Relaxed structures: I4/mmm In(101) on Pnnm PtGe2(110)

5 cells of In(101) on 2 of PtGe2(110), with [1-3-1] along [001]; the film is strained by +2.6% and +1.9% in the plane and −3.7% along its normal. The learned potential PET-MAD placed the film on the substrate, for up to three pairs of terminations. DFT then relaxed up to 6 Å on each side of the interface, with the rest of the substrate held and the rest of the film rigid, and the same atoms of each slab alone.

The interface (Ge24In25Pt12), relaxed in r2SCAN+rVV10:
61
Lattice="-5.8771 0 0 -2.9385 -8.4735 0 0 0 38.4" pbc="T T F"
Ge -5.875 -3.143 7.365
Ge -2.937 -3.143 7.365
Ge -7.345 -7.282 8.106
Ge -4.407 -7.282 8.106
Pt -7.345 -4.918 8.786
Pt -4.406 -4.918 8.786
Pt -5.878 -0.744 8.786
Pt -2.939 -0.744 8.786
Ge -4.409 -2.563 9.737
Ge -1.47 -2.563 9.737
Ge -5.877 -5.615 10.708
Ge -2.938 -5.615 10.708
Ge -5.876 -8.073 11.033
Ge -2.937 -8.073 11.033
Ge -4.407 -2.677 12.205
Ge -1.469 -2.677 12.205
Pt -5.877 -4.56 12.99
Pt -2.938 -4.56 12.99
Pt -4.408 -0.323 12.99
Pt -1.469 -0.323 12.99
Ge -7.346 -6.447 13.83
Ge -4.404 -6.445 13.808
Ge -2.94 -1.069 14.906
Ge -5.88 -0.989 14.961
Ge -5.898 -3.47 15.261
Ge -2.917 -3.531 15.273
Ge -7.258 -6.562 16.292
Ge -4.487 -6.554 16.258
Pt -2.937 -8.327 17.224
Pt -7.319 -4.231 17.225
Pt -4.422 -4.191 17.177
Pt -2.917 0 17.157
Ge -1.477 -1.859 17.995
Ge -4.399 -1.826 17.963
Ge -3.008 -5.83 18.532
Ge -5.913 -4.863 19.246
In -5.522 -7.513 19.796
In -8.355 -8.325 20.191
In -4.678 -2.917 20.69
In -1.853 -1.936 20.734
In -2.314 -5.037 21.195
In -4.152 -8.187 23.109
In -7.054 -6.83 23.278
In -4.431 -4.932 23.383
In -4.2 -1.49 23.389
In -1.226 -3.076 23.475
In -6.151 -8.084 25.947
In -3.213 -6.389 25.947
In -6.151 -4.694 25.947
In -3.213 -2.999 25.947
In -6.151 -1.305 25.947
In -8.118 -8.079 28.484
In -5.179 -6.384 28.484
In -2.241 -4.689 28.484
In -5.179 -2.994 28.484
In -2.241 -1.3 28.484
In -4.204 -8.063 31.125
In -7.143 -6.368 31.125
In -4.204 -4.674 31.125
In -1.266 -2.979 31.125
In -4.204 -1.284 31.125

The strained slab of I4/mmm In(101) alone (In25), relaxed in r2SCAN+rVV10:
25
Lattice="-5.8771 0 0 -2.9385 -8.4735 0 0 0 24" pbc="T T F"
In -8.016 -8.262 6.828
In -5.078 -6.568 6.828
In -2.139 -4.873 6.828
In -5.078 -3.178 6.828
In -2.139 -1.484 6.828
In -4.109 -8.257 9.467
In -7.048 -6.562 9.467
In -4.109 -4.868 9.467
In -1.171 -3.173 9.467
In -4.109 -1.478 9.467
In -6.078 -8.238 11.994
In -3.14 -6.543 11.994
In -6.078 -4.848 11.994
In -3.14 -3.154 11.994
In -6.078 -1.459 11.994
In -8.045 -8.233 14.531
In -5.106 -6.538 14.531
In -2.168 -4.843 14.531
In -5.106 -3.149 14.531
In -2.168 -1.454 14.531
In -4.131 -8.217 17.172
In -7.07 -6.523 17.172
In -4.131 -4.828 17.172
In -1.193 -3.133 17.172
In -4.131 -1.438 17.172
